Relaxed structures from a DFT study of BH2F adsorbed on Ru(0001)

They can include metastable forms and reference structures, such as a clean host or a free molecule. Learned potentials proposed many of the starting structures, and made any amorphous part.

A slab (BFH2Ru64), relaxed in rev-vdW-DF2 with the first 32 atoms held:
68
Lattice="10.8425 0 0 -5.4212 9.3898 0 0 0 22.5" pbc="T T F"
Ru 0 1.565 6
Ru 2.711 1.565 6
Ru 5.421 1.565 6
Ru 8.132 1.565 6
Ru -1.355 3.912 6
Ru 1.355 3.912 6
Ru 4.066 3.912 6
Ru 6.777 3.912 6
Ru -2.711 6.26 6
Ru 0 6.26 6
Ru 2.711 6.26 6
Ru 5.421 6.26 6
Ru -4.066 8.607 6
Ru -1.355 8.607 6
Ru 1.355 8.607 6
Ru 4.066 8.607 6
Ru 1.355 0.783 8.138
Ru 4.066 0.783 8.138
Ru 6.777 0.783 8.138
Ru 9.487 0.783 8.138
Ru 0 3.13 8.138
Ru 2.711 3.13 8.138
Ru 5.421 3.13 8.138
Ru 8.132 3.13 8.138
Ru -1.355 5.477 8.138
Ru 1.355 5.477 8.138
Ru 4.066 5.477 8.138
Ru 6.777 5.477 8.138
Ru -2.711 7.825 8.138
Ru 0 7.825 8.138
Ru 2.711 7.825 8.138
Ru 5.421 7.825 8.138
Ru 2.705 6.25 10.24
Ru 0.003 1.558 10.274
Ru 2.715 1.559 10.275
Ru 5.432 1.562 10.282
Ru 8.14 1.558 10.266
Ru -1.347 3.909 10.269
Ru 1.371 3.911 10.269
Ru 4.072 3.9 10.265
Ru 6.782 3.91 10.265
Ru -2.707 6.253 10.275
Ru 0.016 6.261 10.27
Ru 5.428 6.259 10.259
Ru -4.055 8.605 10.278
Ru -1.35 8.6 10.276
Ru 1.355 8.609 10.263
Ru 4.075 8.601 10.259
Ru 1.353 0.784 12.331
Ru 4.073 0.781 12.331
Ru 6.774 0.794 12.331
Ru 9.499 0.786 12.33
Ru 0.01 3.135 12.329
Ru 2.712 3.104 12.333
Ru 5.433 3.115 12.33
Ru 8.133 3.128 12.33
Ru -1.343 5.479 12.329
Ru 6.789 5.478 12.329
Ru -2.707 7.812 12.333
Ru -0.014 7.832 12.332
Ru 5.467 7.848 12.324
Ru 1.301 5.438 12.369
Ru 4.088 5.462 12.397
Ru 2.711 7.846 12.401
B 2.825 6.318 13.928
H 4.236 5.676 14.046
H 2.969 7.86 14.05
F 2.364 6.05 15.163

A slab (BFH2Ru64), relaxed in rev-vdW-DF2 with the first 32 atoms held:
68
Lattice="10.8425 0 0 -5.4212 9.3898 0 0 0 22.5" pbc="T T F"
Ru 0 1.565 6
Ru 2.711 1.565 6
Ru 5.421 1.565 6
Ru 8.132 1.565 6
Ru -1.355 3.912 6
Ru 1.355 3.912 6
Ru 4.066 3.912 6
Ru 6.777 3.912 6
Ru -2.711 6.26 6
Ru 0 6.26 6
Ru 2.711 6.26 6
Ru 5.421 6.26 6
Ru -4.066 8.607 6
Ru -1.355 8.607 6
Ru 1.355 8.607 6
Ru 4.066 8.607 6
Ru 1.355 0.783 8.138
Ru 4.066 0.783 8.138
Ru 6.777 0.783 8.138
Ru 9.487 0.783 8.138
Ru 0 3.13 8.138
Ru 2.711 3.13 8.138
Ru 5.421 3.13 8.138
Ru 8.132 3.13 8.138
Ru -1.355 5.477 8.138
Ru 1.355 5.477 8.138
Ru 4.066 5.477 8.138
Ru 6.777 5.477 8.138
Ru -2.711 7.825 8.138
Ru 0 7.825 8.138
Ru 2.711 7.825 8.138
Ru 5.421 7.825 8.138
Ru 0.005 1.566 10.266
Ru 2.72 1.565 10.265
Ru 5.432 1.554 10.257
Ru 8.136 1.554 10.255
Ru -1.34 3.912 10.255
Ru 1.362 3.908 10.281
Ru 4.063 3.913 10.255
Ru 6.783 3.918 10.258
Ru -2.705 6.253 10.273
Ru 0.005 6.259 10.278
Ru 2.722 6.259 10.28
Ru 5.431 6.253 10.274
Ru -4.059 8.608 10.267
Ru -1.347 8.609 10.271
Ru 1.362 8.602 10.257
Ru 4.071 8.608 10.271
Ru 1.358 0.788 12.331
Ru 4.055 0.77 12.331
Ru 9.506 0.771 12.329
Ru 0.021 3.126 12.329
Ru 2.694 3.125 12.33
Ru -1.34 5.492 12.329
Ru 1.361 5.477 12.333
Ru 4.058 5.489 12.329
Ru 6.784 5.533 12.332
Ru -2.706 7.831 12.327
Ru 0 7.833 12.329
Ru 2.717 7.835 12.329
Ru 5.42 7.831 12.329
Ru 6.78 0.77 12.351
Ru 5.427 3.138 12.402
Ru 8.133 3.136 12.402
B 6.777 2.511 13.996
H 5.549 3.362 14.068
H 8.006 3.361 14.068
F 6.779 1.965 15.224
